Relaxed structures: K0.5Na0.5Ta0.5Sb0.5O3/PbZrO3 on NdScO3(001)

Each layer is strained to the substrate's lattice, and an alloy is one ordered cell. In a superlattice, the layers' middles were held while the interfaces relaxed.

Bulk K0.5Na0.5Ta0.5Sb0.5O3, strained in its (001) plane, started from a⁻a⁻c⁻ tilts (K0.5Na0.5Ta0.5Sb0.5O3), relaxed in r2SCAN:
{"group": "P2/m", "cell": {"a": 5.683, "b": 5.683, "c": 7.844, "beta": 90.0}, "sites": [["K", "2m", 0.5, 0, 0.75], ["Na", "2n", 0.0001, 0.5, 0.75], ["O", "2m", 0.0003, 0, 0.7497], ["O", "2n", 0.4996, 0.5, 0.7503], ["O", "4o", 0.2471, 0.2525, 0.0002], ["O", "4o", 0.2475, 0.2529, 0.4998], ["Sb", "1c", 0, 0, 0.5], ["Sb", "1e", 0.5, 0.5, 0], ["Ta", "1a", 0, 0, 0], ["Ta", "1h", 0.5, 0.5, 0.5]]}

A superlattice of the two layers (5 K, 6 Na, 72 O, 13 Pb, 5 Sb, 6 Ta and 13 Zr atoms), relaxed in r2SCAN:
120
Lattice="5.683 0 0 0 5.683 0 0.0005 -0.0001 49.1635" pbc="T T T"
O 4.521 4.086 0.087
O 0.085 0.078 1.937
O 2.725 2.806 1.992
K 2.845 5.67 1.957
Na 5.661 2.836 2.112
Sb 5.68 0.006 3.917
O 4.277 1.442 3.891
Ta 2.822 2.839 3.919
O 4.281 4.25 3.852
O 1.399 4.257 3.936
O 1.397 1.44 3.986
K 2.842 0 5.886
O 2.874 2.856 5.896
Na 5.661 2.85 5.922
O 5.654 5.668 5.878
Ta 0 0 7.844
O 1.405 1.434 7.842
O 4.28 1.436 7.846
Sb 2.842 2.841 7.844
O 1.404 4.247 7.843
O 4.278 4.248 7.847
O 0.002 0.001 9.808
K 2.842 0 9.805
Na 0.001 2.841 9.806
O 2.839 2.841 9.803
Sb 0 0 11.767
O 1.407 1.437 11.769
O 4.278 1.438 11.765
Ta 2.842 2.841 11.767
O 1.406 4.245 11.768
O 4.276 4.246 11.764
K 2.842 0 13.728
Na 0 2.842 13.727
O 2.845 2.842 13.73
O 5.681 5.682 13.725
O 1.396 1.436 15.646
Ta 0.008 0.007 15.688
O 4.275 1.435 15.705
Sb 2.836 2.842 15.691
O 4.278 4.247 15.73
O 1.397 4.25 15.676
K 2.842 0.002 17.643
Na 0.024 2.837 17.593
O 2.738 2.804 17.642
O 0.072 0.049 17.662
O 4.289 4.232 19.469
O 4.268 1.418 19.576
Ta 2.873 2.847 19.623
Sb 0.005 5.676 19.621
O 1.433 4.257 19.672
O 1.414 1.429 19.761
O 3.036 2.925 21.562
Na 5.662 2.899 21.593
O 5.507 5.545 21.564
Pb 2.871 0 21.708
O 1.086 1.753 23.457
O 1.774 4.614 23.57
Zr 0.016 0 23.687
Zr 2.821 2.822 23.685
O 3.925 1.086 23.764
O 4.55 3.975 23.902
O 0.297 0.06 25.796
Pb 0.023 2.767 25.765
O 2.541 2.883 25.802
Pb 2.814 5.539 25.803
O 3.961 1.12 27.747
O 4.567 3.965 27.703
Zr 5.681 0.008 27.932
Zr 2.846 2.835 27.936
O 1.732 4.571 28.118
O 1.123 1.722 28.159
Pb 2.864 0.085 30.045
O 3.156 2.821 30.058
Pb 5.659 2.942 30.054
O 5.372 5.624 30.056
O 1.118 1.723 31.965
O 1.725 4.564 31.965
Zr 0.001 0 32.184
Zr 2.842 2.841 32.184
O 3.959 1.119 32.404
O 4.566 3.96 32.404
O 0.323 0.046 34.307
Pb 0.024 2.739 34.307
O 2.52 2.888 34.307
Pb 2.818 5.58 34.307
O 3.959 1.119 36.209
O 4.566 3.96 36.209
Zr 0.001 0 36.429
Zr 2.842 2.841 36.429
O 1.118 1.723 36.649
O 1.725 4.564 36.649
Pb 2.866 0.103 38.551
O 3.164 2.795 38.551
Pb 5.66 2.944 38.551
O 5.361 5.637 38.551
O 1.121 1.722 40.458
O 1.732 4.569 40.472
Zr 5.678 0 40.67
Zr 2.847 2.835 40.666
O 3.964 1.12 40.873
O 4.574 3.955 40.886
O 0.307 0.045 42.799
Pb 0.025 2.734 42.795
O 2.543 2.899 42.789
Pb 2.789 5.543 42.8
O 4.594 3.931 44.716
O 3.965 1.102 44.779
Zr 2.834 2.811 44.908
Zr 0 5.662 44.918
O 1.764 4.589 45.04
O 1.114 1.718 45.122
O 3.101 2.997 46.997
Pb 2.798 5.609 47.023
Pb 5.6 2.909 47.069
O 5.514 5.527 47.068
O 1.269 1.488 48.908
O 1.564 4.45 48.937
O 4.179 1.223 49.044
Zr 2.837 2.825 49.118
Ta 5.665 5.667 49.135
